Relaxed surfaces of RbW2O5 (Pnma)

Miller indices refer to the conventional cell with roughly a = 6.4 Å, b = 3.7 Å, c = 20.4 Å. A slab's termination, or an adsorbate's site, needn't be the most stable one. Unless it was free, the lattice is the bulk crystal's, which may come from another functional.

A (001) slab (20 O, 4 Rb and 8 W atoms), relaxed in r2SCAN:
32
Lattice="3.6752 0 0 0 6.3643 0 0 0 34.1835" pbc="T T F"
O 2.756 2.614 7.946
Rb 0.919 5.032 8.131
O 2.756 0.27 9.539
W 2.756 2.311 9.675
O 0.919 2.154 9.946
O 2.756 4.047 10.274
W 2.756 5.822 11.288
O 2.756 1.475 11.711
O 0.919 4.882 12.28
W 0.919 0.54 12.701
O 0.919 2.322 13.709
O 2.756 4.211 14.037
W 0.919 4.05 14.287
O 0.919 6.096 14.428
Rb 2.756 1.273 15.977
O 0.919 3.814 16.044
O 0.919 0.631 18.139
Rb 2.756 4.455 18.206
O 0.919 2.914 19.755
W 0.919 0.867 19.896
O 2.756 1.029 20.146
O 0.919 5.504 20.475
W 0.919 3.723 21.483
O 0.919 1.7 21.904
O 2.756 4.658 22.473
W 2.756 2.64 22.896
O 2.756 0.865 23.91
O 0.919 5.336 24.237
W 2.756 5.493 24.509
O 2.756 3.452 24.645
Rb 0.919 1.85 26.052
O 2.756 5.796 26.238
